Relaxed structures from a DFT study of these cases:
- a C vacancy with N in place of Si beside it near the interface of SiO2 on the polar faces of 4H-SiC
- a C vacancy near the interface of SiO2 on the polar faces of 4H-SiC

They can include metastable forms and reference structures, such as a clean host or a free molecule. Learned potentials proposed many of the starting structures, and made any amorphous part.

A periodic cell (C90H8O63Si120, charge +3, net moment 1 μB), relaxed in r2SCAN:
281
Lattice="11.0972 0 0 -0.4268 11.089 0 -0.8096 0.6209 25.9901" pbc="T T T"
C 4.05 4.634 0.494
C 4.924 1.633 0.635
C 3.172 7.626 0.61
C 10.851 0.108 0.744
C 7.959 1.037 0.712
C 1.881 2.382 0.744
C 0.95 5.281 0.689
C 6.167 6.857 0.685
C 8.282 9.024 0.685
C 2.317 10.562 0.74
C 10.005 3.039 0.764
C 7.022 3.883 0.76
C 9.197 6.041 0.768
C 0.19 8.289 0.785
C 5.302 9.814 0.766
Si 3.62 2.899 1.218
Si 2.758 5.869 1.161
Si 7.027 10.322 1.249
Si 6.583 2.169 1.329
Si 5.73 5.131 1.28
Si 7.846 7.343 1.346
Si 4.877 8.088 1.317
Si 1.903 8.828 1.328
Si 4.028 11.044 1.343
Si 1.454 0.659 1.36
Si 0.588 3.563 1.373
Si 8.728 4.297 1.373
Si -0.222 6.615 1.439
Si 9.98 9.507 1.363
Si 9.628 1.355 1.478
C 2.743 5.843 3.114
C 1.465 0.668 3.246
C 6.593 2.148 3.222
C 3.615 2.897 3.152
C 8.732 4.355 3.246
C 5.725 5.11 3.183
C 7.88 7.314 3.222
C 4.877 8.069 3.205
C 1.903 8.805 3.221
C 10.001 9.519 3.247
C 7.035 10.308 3.176
C 4.033 11.033 3.229
C 9.6 1.385 3.317
C 0.613 3.608 3.251
C -0.225 6.57 3.277
Si 6.169 0.425 3.84
Si 3.18 1.177 3.835
Si 5.306 3.386 3.821
Si 2.336 4.125 3.804
Si 7.434 5.591 3.843
Si 4.446 6.341 3.812
Si 1.499 7.077 3.845
Si 6.588 8.572 3.824
Si 3.605 9.306 3.849
Si 0.207 1.892 3.907
Si 8.297 2.629 3.871
Si 10.44 4.84 3.88
Si 9.579 7.811 3.884
Si 0.618 10.028 3.869
Si 8.724 10.75 3.885
C 6.169 0.415 5.742
C 3.179 1.171 5.749
C 5.311 3.382 5.732
C 2.337 4.127 5.727
C 7.44 5.595 5.739
C 4.45 6.343 5.721
C 1.49 7.073 5.742
C 6.588 8.563 5.728
C 0.198 1.897 5.787
C 8.299 2.633 5.761
C 10.44 4.849 5.763
C 9.583 7.807 5.766
C 3.604 9.299 5.753
C 0.619 10.029 5.768
C 8.722 10.754 5.771
Si 6.589 2.14 6.336
Si 3.607 2.895 6.346
Si 4.033 11.022 6.348
Si 1.474 0.666 6.392
Si 9.578 1.393 6.378
Si 0.634 3.628 6.374
Si 8.726 4.364 6.366
Si 5.728 5.115 6.35
Si 2.76 5.846 6.376
Si -0.219 6.578 6.368
Si 7.863 7.327 6.357
Si 4.884 8.065 6.363
Si 1.902 8.797 6.383
Si 10.008 9.531 6.393
Si 7.017 10.274 6.384
C 5.724 5.115 8.244
C -0.214 6.583 8.248
C 7.86 7.334 8.238
C 1.474 0.671 8.291
C 9.572 1.393 8.257
C 6.591 2.134 8.255
C 3.606 2.892 8.286
C 0.643 3.629 8.26
C 8.729 4.359 8.251
C 2.757 5.842 8.281
C 4.883 8.067 8.265
C 1.905 8.798 8.28
C 10.008 9.537 8.282
C 7.012 10.281 8.284
C 4.029 11.013 8.286
Si 4.885 1.652 8.732
Si 6.994 3.875 8.832
Si 9.161 6.119 8.83
Si 7.879 0.91 8.909
Si 1.897 2.397 8.92
Si 10.037 3.107 8.852
Si 4.035 4.621 8.914
Si 1.049 5.349 8.914
Si 6.164 6.838 8.89
Si 3.186 7.567 8.918
Si 0.193 8.302 8.904
Si 8.296 9.045 8.906
Si 5.316 9.779 8.915
Si 2.315 10.521 8.909
Si -0.672 11.265 8.909
C 10.051 3.094 10.718
C 6.965 3.848 10.69
C 9.155 6.123 10.681
C 7.854 0.923 10.825
C 1.917 2.4 10.831
C 4.045 4.599 10.828
C 1.047 5.345 10.828
C 6.161 6.839 10.791
C 3.191 7.567 10.829
C 0.189 8.302 10.797
C 8.289 9.05 10.804
C 5.307 9.805 10.825
C 2.324 10.54 10.802
C -0.68 11.277 10.804
Si 8.742 4.364 11.119
Si 1.453 0.675 11.433
Si 5.768 5.109 11.417
Si -0.265 6.568 11.416
Si 7.878 7.304 11.409
Si 1.885 8.787 11.442
Si 10.006 9.544 11.416
Si 9.592 1.433 11.481
Si 6.71 2.208 11.517
Si 0.593 3.637 11.482
Si 2.746 5.851 11.482
Si 4.891 8.053 11.491
Si 7.023 10.274 11.468
Si 3.985 10.891 11.544
Si 3.518 2.98 11.579
C 8.727 4.341 12.841
C 1.466 0.681 13.278
C 5.807 5.085 13.284
C -0.295 6.539 13.315
C 7.892 7.274 13.3
C 1.868 8.801 13.308
C 10.008 9.563 13.28
C 7.013 10.282 13.344
C 9.574 1.456 13.448
C 6.598 2.175 13.395
C 0.554 3.63 13.424
C 2.774 5.864 13.38
C 4.912 8.059 13.423
C 4.012 10.991 13.411
C 3.576 2.922 13.482
Si 7.628 5.447 13.823
Si 8.363 2.89 13.916
Si 10.185 4.803 13.874
Si 1.406 7.079 13.927
Si 9.586 7.822 13.878
Si 0.604 10.049 13.914
Si 6.167 0.42 13.994
Si 3.142 1.146 13.989
Si 0.218 1.877 14.023
Si 5.341 3.429 13.995
Si 4.547 6.303 13.957
Si 6.658 8.527 13.996
Si 8.724 10.776 13.961
Si 2.217 4.218 14.084
Si 3.539 9.195 14.07
C 8.707 4.418 15.171
H 1.247 7.157 15.372
O 9.528 7.955 15.502
O 6.033 0.447 15.594
O 2.952 1.026 15.608
O 5.504 3.63 15.613
O 4.793 6.164 15.573
O 6.983 8.57 15.617
O 0.661 10.223 15.551
O 8.725 10.524 15.584
O 0.434 1.672 15.669
O 1.964 4.488 15.685
O 3.312 8.938 15.671
Si 8.479 9.016 16.172
Si 1.524 0.551 16.259
H 8.684 4.45 16.257
Si 5.176 4.917 16.56
Si 2.378 5.134 17.138
O 2.426 6.748 17.104
Si 6.216 0.747 17.171
H 10.419 1.807 17.16
Si 3.067 8.243 17.15
O 7.449 1.779 17.304
O 3.859 4.56 17.416
O 6.266 5.284 17.678
O 8.751 8.97 17.731
O 1.648 0.426 17.849
O 4.88 1.454 17.764
O 4.537 8.17 17.793
O 6.075 10.393 17.859
O 10.004 1.523 17.983
O 2.077 9.115 18.078
Si 8.59 2.158 18.394
O 1.481 4.573 18.354
O 8.713 3.782 18.503
Si 5.572 9.061 18.649
O 8.946 6.486 18.697
Si 8.384 7.986 18.964
Si 1.464 10.329 18.965
O 6.771 8.06 19.056
Si 4.552 2.214 19.168
O 2.987 2.597 19.288
Si 5.884 5.039 19.284
O 5.485 3.483 19.424
Si 8.703 5.08 19.481
O 0.04 10.022 19.645
Si 1.874 3.687 19.676
O 8.122 1.464 19.78
H 4.829 5.934 19.752
O 4.836 9.554 19.982
O 0.525 2.977 20.223
O 7.236 5.23 20.151
O 2.487 10.667 20.192
O 4.96 1.159 20.313
O 9.036 8.585 20.3
O 9.81 4.87 20.632
Si 4.043 10.76 20.681
Si 10.073 9.707 20.819
O 2.426 4.644 20.894
Si 8.647 1.177 21.276
Si -0.529 3.601 21.298
O 9.236 11.001 21.311
O 9.494 2.489 21.735
O 1.052 6.712 21.747
O -0.233 9.055 22.08
O 7.34 0.931 22.224
Si 1.634 5.255 22.172
O 4.505 10.652 22.234
O 0.383 4.238 22.509
Si 0.195 7.661 22.734
Si 5.611 11.511 23.059
O 9.958 6.813 23.181
O 2.507 5.52 23.519
O 5.218 1.553 23.847
O 1.133 7.927 24.043
O 8.814 4.464 24.091
O 4.111 3.702 24.217
O 9.764 2.03 24.306
O 5.081 5.984 24.307
O 3.943 8.184 24.26
O 6.703 8.221 24.279
O 2.402 10.124 24.327
O 8.711 10.366 24.322
O 6.149 10.633 24.303
O -0.001 11.227 24.319
O 2.605 1.597 24.36
Si 9.58 5.874 24.415
Si 3.673 5.178 24.582
Si 4.066 2.204 24.73
Si 2.443 8.564 24.736
Si 5.325 7.509 24.795
Si 7.317 9.665 24.81
Si 1.499 11.321 24.877
Si 9.633 11.619 24.859
Si 8.789 3.112 25.02
O 7.437 2.132 25.315
O -0.119 5.719 25.287
O 8.574 6.77 25.358
H 0.988 3.016 25.638
H 6.243 4.49 25.654
H -0.64 8.857 25.68
H 4.46 10.445 25.663

A periodic cell (C90H8O63Si120, charge +4), relaxed in r2SCAN:
281
Lattice="11.0972 0 0 -0.4268 11.089 0 -0.8096 0.6209 25.9901" pbc="T T T"
C 4.048 4.633 0.489
C 4.923 1.633 0.63
C 3.171 7.627 0.603
C 10.85 0.108 0.737
C 7.963 1.04 0.695
C 1.88 2.384 0.738
C 0.947 5.277 0.672
C 6.166 6.857 0.679
C 8.282 9.026 0.679
C 2.316 10.564 0.733
C 10.003 3.038 0.755
C 7.019 3.881 0.754
C 9.204 6.039 0.754
C 0.192 8.291 0.778
C 5.3 9.815 0.759
Si 3.617 2.904 1.218
Si 2.756 5.876 1.159
Si 7.02 10.325 1.245
Si 6.573 2.172 1.329
Si 5.724 5.134 1.279
Si 7.837 7.352 1.345
Si 4.872 8.092 1.314
Si 1.903 8.834 1.326
Si 4.023 11.048 1.341
Si 1.451 0.661 1.358
Si 0.581 3.563 1.373
Si 8.723 4.299 1.371
Si -0.227 6.626 1.44
Si 9.976 9.512 1.363
Si 9.627 1.359 1.478
C 3.615 2.896 3.149
C 2.741 5.842 3.11
C 1.466 0.668 3.243
C 6.595 2.145 3.216
C 0.613 3.608 3.246
C 8.732 4.355 3.242
C 5.724 5.108 3.18
C 7.882 7.312 3.217
C 4.877 8.068 3.2
C 1.904 8.806 3.217
C 10.002 9.519 3.244
C 7.036 10.308 3.17
C 4.033 11.032 3.225
C 9.6 1.385 3.314
C -0.223 6.569 3.272
Si 6.166 0.426 3.845
Si 3.179 1.178 3.839
Si 5.303 3.387 3.825
Si 2.335 4.126 3.807
Si 7.431 5.591 3.846
Si 4.444 6.342 3.815
Si 1.5 7.081 3.848
Si 6.584 8.575 3.826
Si 0.206 1.893 3.91
Si 8.295 2.63 3.875
Si 10.438 4.841 3.883
Si 9.576 7.815 3.888
Si 3.604 9.309 3.853
Si 0.618 10.031 3.872
Si 8.722 10.752 3.888
C 6.17 0.414 5.742
C 3.181 1.17 5.748
C 5.312 3.38 5.73
C 2.338 4.126 5.725
C 7.44 5.594 5.737
C 4.45 6.342 5.718
C 1.491 7.073 5.74
C 6.589 8.563 5.724
C 0.199 1.897 5.785
C 8.298 2.632 5.759
C 10.44 4.849 5.761
C 9.583 7.806 5.764
C 3.605 9.299 5.751
C 0.62 10.029 5.767
C 8.723 10.753 5.769
Si 6.589 2.137 6.346
Si 1.476 0.666 6.397
Si 9.58 1.392 6.382
Si 3.609 2.892 6.354
Si 0.635 3.626 6.379
Si 8.727 4.362 6.37
Si 5.729 5.112 6.355
Si 2.76 5.843 6.38
Si -0.217 6.576 6.373
Si 7.864 7.324 6.362
Si 4.885 8.062 6.367
Si 1.903 8.796 6.388
Si 10.011 9.53 6.399
Si 7.019 10.273 6.389
Si 4.035 11.021 6.358
C 8.729 4.358 8.25
C 5.724 5.114 8.243
C -0.213 6.582 8.248
C 7.86 7.334 8.237
C 1.475 0.671 8.291
C 9.573 1.392 8.257
C 6.591 2.132 8.257
C 3.608 2.891 8.287
C 0.644 3.628 8.259
C 2.758 5.841 8.28
C 4.884 8.066 8.264
C 1.906 8.798 8.28
C 10.009 9.536 8.281
C 7.013 10.28 8.284
C 4.03 11.013 8.287
Si 4.886 1.651 8.762
Si 6.995 3.872 8.836
Si 9.162 6.118 8.834
Si 7.88 0.91 8.914
Si 1.899 2.397 8.924
Si 10.039 3.106 8.856
Si 4.035 4.619 8.918
Si 1.05 5.348 8.919
Si 6.165 6.836 8.894
Si 3.187 7.566 8.922
Si 0.195 8.301 8.909
Si 8.298 9.044 8.911
Si 5.316 9.777 8.919
Si 2.317 10.521 8.913
Si -0.67 11.264 8.914
C 10.052 3.093 10.72
C 6.967 3.849 10.69
C 9.157 6.123 10.681
C 7.858 0.921 10.826
C 1.917 2.4 10.831
C 4.046 4.6 10.827
C 1.048 5.345 10.829
C 6.162 6.837 10.791
C 3.192 7.567 10.829
C 0.19 8.301 10.797
C 8.29 9.049 10.804
C 5.309 9.802 10.825
C 2.324 10.539 10.802
C -0.678 11.276 10.805
Si 8.742 4.364 11.123
Si 1.454 0.675 11.437
Si 5.769 5.108 11.421
Si -0.264 6.567 11.421
Si 7.879 7.304 11.413
Si 1.886 8.786 11.446
Si 10.007 9.544 11.421
Si 9.594 1.432 11.487
Si 6.719 2.209 11.521
Si 0.593 3.637 11.487
Si 2.747 5.852 11.487
Si 4.894 8.051 11.496
Si 7.024 10.274 11.472
Si 3.985 10.882 11.547
Si 3.512 2.986 11.583
C 8.73 4.338 12.843
C 1.468 0.681 13.278
C 5.809 5.084 13.285
C -0.294 6.538 13.317
C 7.894 7.272 13.302
C 1.87 8.8 13.31
C 10.01 9.562 13.282
C 7.015 10.28 13.345
C 9.576 1.454 13.449
C 6.598 2.174 13.395
C 0.556 3.629 13.424
C 2.776 5.863 13.381
C 4.914 8.058 13.423
C 4.014 10.991 13.409
C 3.578 2.921 13.48
Si 7.629 5.446 13.828
Si 8.364 2.888 13.921
Si 10.187 4.802 13.879
Si 1.407 7.078 13.932
Si 9.587 7.821 13.883
Si 0.606 10.049 13.918
Si 6.168 0.419 13.997
Si 3.143 1.145 13.99
Si 0.22 1.877 14.028
Si 5.342 3.429 13.998
Si 4.549 6.302 13.961
Si 6.66 8.526 14.001
Si 8.725 10.775 13.966
Si 2.217 4.218 14.088
Si 3.54 9.194 14.075
C 8.707 4.418 15.174
H 1.249 7.153 15.377
O 9.529 7.955 15.505
O 6.031 0.446 15.594
O 2.955 1.025 15.608
O 5.506 3.629 15.613
O 4.795 6.162 15.575
O 6.985 8.569 15.619
O 0.663 10.224 15.552
O 8.726 10.524 15.586
O 0.438 1.673 15.67
O 1.962 4.487 15.686
O 3.311 8.935 15.672
Si 8.481 9.016 16.178
Si 1.527 0.552 16.262
H 8.684 4.45 16.26
Si 5.176 4.915 16.565
Si 2.377 5.132 17.142
O 2.426 6.747 17.103
Si 6.217 0.745 17.174
H 10.431 1.82 17.175
Si 3.067 8.241 17.154
O 7.452 1.777 17.299
O 3.857 4.556 17.416
O 6.266 5.282 17.681
O 8.752 8.972 17.736
O 4.883 1.453 17.767
O 4.537 8.169 17.794
O 1.651 0.429 17.85
O 6.077 10.39 17.859
O 10.006 1.524 17.989
O 2.075 9.115 18.077
Si 8.59 2.16 18.391
O 1.479 4.57 18.356
O 8.713 3.783 18.499
Si 5.573 9.059 18.649
O 8.947 6.488 18.697
Si 8.384 7.985 18.966
Si 1.462 10.329 18.964
O 6.771 8.059 19.058
Si 4.553 2.213 19.171
O 2.987 2.593 19.289
Si 5.883 5.039 19.289
O 5.484 3.483 19.43
Si 8.702 5.081 19.477
O 0.036 10.026 19.641
Si 1.873 3.682 19.675
O 8.118 1.467 19.778
H 4.829 5.935 19.756
O 4.837 9.554 19.983
O 0.525 2.973 20.228
O 7.237 5.23 20.153
O 2.483 10.664 20.194
O 4.958 1.159 20.319
O 9.035 8.585 20.305
O 9.81 4.872 20.63
Si 4.039 10.758 20.677
Si 10.07 9.713 20.812
O 2.424 4.64 20.897
Si 8.645 1.18 21.27
Si -0.533 3.602 21.294
O 9.233 11.004 21.315
O 9.49 2.492 21.739
O 1.055 6.716 21.744
O -0.232 9.066 22.077
O 7.34 0.933 22.227
Si 1.628 5.254 22.165
O 4.498 10.649 22.235
O 0.374 4.245 22.512
Si 0.196 7.669 22.72
Si 5.609 11.508 23.048
O 9.956 6.822 23.171
O 2.498 5.519 23.521
O 5.22 1.545 23.854
O 1.128 7.931 24.039
O 8.808 4.466 24.087
O 4.119 3.704 24.217
O 9.757 2.026 24.304
O 5.082 5.983 24.305
O 3.945 8.186 24.256
O 6.711 8.213 24.281
O 2.408 10.128 24.326
O 8.714 10.359 24.32
O 6.147 10.628 24.298
O 0 11.225 24.314
O 2.6 1.605 24.358
Si 9.577 5.876 24.393
Si 3.671 5.178 24.569
Si 4.065 2.204 24.719
Si 2.442 8.566 24.721
Si 5.325 7.509 24.784
Si 7.316 9.664 24.798
Si 9.633 11.614 24.847
Si 1.5 11.324 24.866
Si 8.787 3.113 25.008
O 7.432 2.13 25.313
O -0.127 5.735 25.284
O 8.579 6.77 25.355
H 0.987 3.019 25.632
H 6.239 4.486 25.648
H -0.639 8.858 25.673
H 4.459 10.446 25.655

A periodic cell (C90H8O63Si120, charge -2), relaxed in r2SCAN:
281
Lattice="11.0972 0 0 -0.4268 11.089 0 -0.8096 0.6209 25.9901" pbc="T T T"
C 4.062 4.611 0.501
C 4.932 1.611 0.635
C 3.171 7.598 0.617
C 10.85 0.084 0.748
C 7.962 1.016 0.722
C 1.887 2.357 0.747
C 0.973 5.276 0.721
C 6.16 6.834 0.688
C 8.276 9 0.686
C 2.317 10.533 0.743
C 10.016 3.027 0.773
C 7.035 3.864 0.765
C 9.183 6.04 0.805
C 0.181 8.26 0.786
C 5.305 9.788 0.765
Si 3.625 2.873 1.234
Si 2.754 5.827 1.173
Si 6.598 2.149 1.342
Si 5.741 5.102 1.295
Si 7.855 7.294 1.348
Si 4.88 8.057 1.326
Si 1.892 8.79 1.334
Si 7.034 10.294 1.264
Si 1.459 0.635 1.371
Si 0.607 3.553 1.381
Si 8.738 4.291 1.387
Si -0.225 6.558 1.432
Si 9.983 9.472 1.37
Si 4.035 11.015 1.352
Si 9.633 1.339 1.487
C 2.751 5.816 3.117
C 1.467 0.641 3.242
C 6.595 2.124 3.22
C 3.62 2.872 3.15
C 5.73 5.082 3.187
C 7.876 7.291 3.224
C 4.882 8.039 3.199
C 1.901 8.775 3.212
C 10 9.493 3.244
C 7.037 10.283 3.174
C 4.035 11.006 3.221
C 9.603 1.361 3.314
C 0.618 3.584 3.251
C 8.735 4.329 3.253
C -0.222 6.544 3.28
Si 3.184 1.151 3.848
Si 5.31 3.356 3.846
Si 2.34 4.098 3.825
Si 4.45 6.311 3.826
Si 6.592 8.543 3.834
Si 3.605 9.27 3.849
Si 6.173 0.4 3.851
Si 0.21 1.87 3.917
Si 8.299 2.605 3.89
Si 10.443 4.817 3.896
Si 7.437 5.566 3.859
Si 1.496 7.043 3.853
Si 9.582 7.778 3.889
Si 0.62 9.999 3.876
Si 8.728 10.725 3.894
C 6.173 0.385 5.727
C 3.183 1.142 5.733
C 5.313 3.348 5.738
C 2.342 4.097 5.725
C 7.439 5.567 5.743
C 4.456 6.309 5.723
C 1.492 7.042 5.742
C 6.592 8.538 5.724
C 3.605 9.256 5.718
C 0.201 1.875 5.78
C 8.297 2.604 5.759
C 10.437 4.824 5.768
C 9.584 7.783 5.764
C 0.624 10.004 5.761
C 8.729 10.732 5.764
Si 1.485 0.648 6.402
Si 9.582 1.373 6.392
Si 6.584 2.1 6.388
Si 3.613 2.855 6.399
Si 0.639 3.604 6.389
Si 8.72 4.33 6.387
Si 5.727 5.075 6.378
Si 2.765 5.812 6.394
Si -0.218 6.553 6.382
Si 7.863 7.301 6.371
Si 4.885 8.037 6.372
Si 1.912 8.771 6.389
Si 10.013 9.51 6.403
Si 7.019 10.255 6.395
Si 4.035 10.979 6.355
C 6.583 2.082 8.249
C 7.86 7.308 8.238
C 4.026 10.94 8.186
C 1.482 0.658 8.274
C 9.585 1.374 8.255
C 3.608 2.844 8.278
C 0.639 3.613 8.258
C 8.715 4.329 8.258
C 5.723 5.073 8.257
C 2.766 5.811 8.287
C -0.218 6.563 8.251
C 4.893 8.034 8.254
C 1.909 8.774 8.268
C 10.015 9.519 8.277
C 7.025 10.262 8.269
Si 9.154 6.088 8.842
Si 7.881 0.898 8.932
Si 1.909 2.387 8.943
Si 10.034 3.091 8.864
Si 6.968 3.798 8.87
Si 4.031 4.548 8.946
Si 1.054 5.33 8.921
Si 6.159 6.803 8.903
Si 3.196 7.549 8.921
Si 0.206 8.29 8.908
Si 8.297 9.029 8.91
Si 5.311 9.772 8.922
Si 2.347 10.515 8.915
Si -0.65 11.253 8.916
Si 4.862 1.526 8.951
C 10.032 3.1 10.721
C 6.929 3.759 10.726
C 9.153 6.094 10.687
C 7.952 0.897 10.83
C 1.838 2.43 10.838
C 1.051 5.35 10.825
C 6.155 6.816 10.797
C 3.207 7.568 10.818
C 0.223 8.311 10.791
C 8.313 9.027 10.799
C 5.327 9.854 10.788
C 2.386 10.605 10.771
C -0.645 11.268 10.803
C 4.031 4.529 10.854
Si 8.691 4.315 11.128
Si 4.613 0.533 11.329
Si 1.503 0.677 11.404
Si 5.752 5.052 11.414
Si -0.251 6.574 11.399
Si 7.877 7.29 11.393
Si 4.904 8.138 11.446
Si 1.957 8.877 11.4
Si 10.028 9.544 11.396
Si 7.02 10.277 11.425
Si 9.613 1.419 11.457
Si 0.583 3.636 11.467
Si 2.775 5.826 11.464
Si 6.587 2.001 11.562
Si 3.541 2.771 11.615
C 8.736 4.353 12.854
C 1.494 0.705 13.28
C 5.813 5.096 13.303
C -0.273 6.563 13.3
C 7.905 7.287 13.294
C 1.901 8.845 13.279
C 10.027 9.575 13.272
C 7.03 10.298 13.328
C 9.6 1.469 13.44
C 0.562 3.654 13.427
C 2.784 5.888 13.371
C 4.924 8.095 13.399
C 4.046 11.07 13.43
C 6.668 2.202 13.508
C 3.552 2.978 13.591
Si 7.641 5.459 13.82
Si 9.603 7.835 13.85
Si 8.375 2.902 13.934
Si 10.204 4.826 13.862
Si 4.553 6.339 13.919
Si 1.439 7.125 13.879
Si 0.633 10.075 13.883
Si 8.734 10.796 13.928
Si 6.17 0.447 13.991
Si 3.188 1.175 13.999
Si 0.235 1.894 13.993
Si 5.349 3.43 14.013
Si 6.663 8.555 13.957
Si 3.584 9.311 13.991
Si 2.237 4.235 14.083
C 8.764 4.464 15.178
H 1.274 7.214 15.327
O 9.541 7.962 15.49
O 0.66 10.225 15.544
O 2.946 1.039 15.644
O 4.772 6.214 15.567
O 6.987 8.579 15.605
O 3.337 8.992 15.633
O 8.741 10.537 15.572
O 5.686 11.461 15.629
O 0.413 1.679 15.67
O 5.525 3.67 15.654
O 1.918 4.569 15.699
Si 8.484 9.025 16.124
Si 1.514 0.562 16.226
H 8.765 4.532 16.263
Si 5.168 4.971 16.534
H 10.39 1.76 17.076
Si 2.376 5.203 17.113
O 2.433 6.817 17.128
Si 3.093 8.305 17.08
Si 6.229 0.757 17.161
O 7.426 1.827 17.344
O 3.857 4.628 17.426
O 6.248 5.348 17.685
O 8.734 8.971 17.705
O 1.604 0.446 17.842
O 4.878 1.458 17.754
O 4.555 8.225 17.77
O 10.009 1.567 17.948
O 6.107 10.452 17.953
O 2.127 9.165 18.07
Si 8.601 2.18 18.385
O 1.497 4.654 18.368
O 8.716 3.799 18.549
O 8.933 6.503 18.725
Si 5.57 9.094 18.654
Si 8.372 8.012 18.942
Si 1.473 10.361 18.935
Si 4.547 2.235 19.135
O 6.763 8.089 19.088
O 2.983 2.627 19.272
Si 5.859 5.069 19.265
O 5.475 3.507 19.409
Si 8.68 5.101 19.507
Si 1.883 3.736 19.654
O 0.068 10.011 19.656
O 8.17 1.468 19.782
H 4.809 5.948 19.771
O 4.808 9.56 19.993
O 0.521 3.034 20.195
O 7.204 5.249 20.159
O 2.48 10.718 20.185
O 4.955 1.192 20.299
O 9.034 8.611 20.28
O 9.777 4.894 20.674
Si 4.038 10.793 20.671
Si 10.091 9.701 20.816
O 2.446 4.65 20.904
Si 8.675 1.179 21.278
Si -0.524 3.625 21.297
O 9.266 11.002 21.32
O 9.526 2.489 21.734
O 1.051 6.701 21.753
O -0.241 9.024 22.078
O 7.355 0.939 22.21
Si 1.653 5.253 22.186
O 4.51 10.691 22.222
O 0.405 4.23 22.505
Si 0.186 7.635 22.756
Si 5.627 11.526 23.065
O 9.961 6.786 23.199
O 2.525 5.522 23.522
O 5.236 1.573 23.842
O 1.133 7.908 24.046
O 8.842 4.438 24.088
O 4.074 3.681 24.206
O 9.775 2.01 24.309
O 5.081 5.963 24.302
O 3.934 8.152 24.259
O 6.672 8.226 24.265
O 2.391 10.09 24.323
O 8.707 10.356 24.319
O 6.164 10.632 24.285
O 0.002 11.212 24.32
O 2.627 1.55 24.35
Si 9.592 5.858 24.467
Si 3.674 5.16 24.614
Si 4.07 2.189 24.75
Si 5.322 7.487 24.817
Si 2.442 8.536 24.765
Si 7.315 9.65 24.828
Si 1.501 11.291 24.897
Si 9.635 11.602 24.881
Si 8.807 3.1 25.041
O 7.456 2.117 25.311
O -0.091 5.65 25.276
O 8.542 6.737 25.343
H 0.996 2.992 25.642
H 6.258 4.475 25.661
H -0.653 8.831 25.682
H 4.465 10.418 25.663
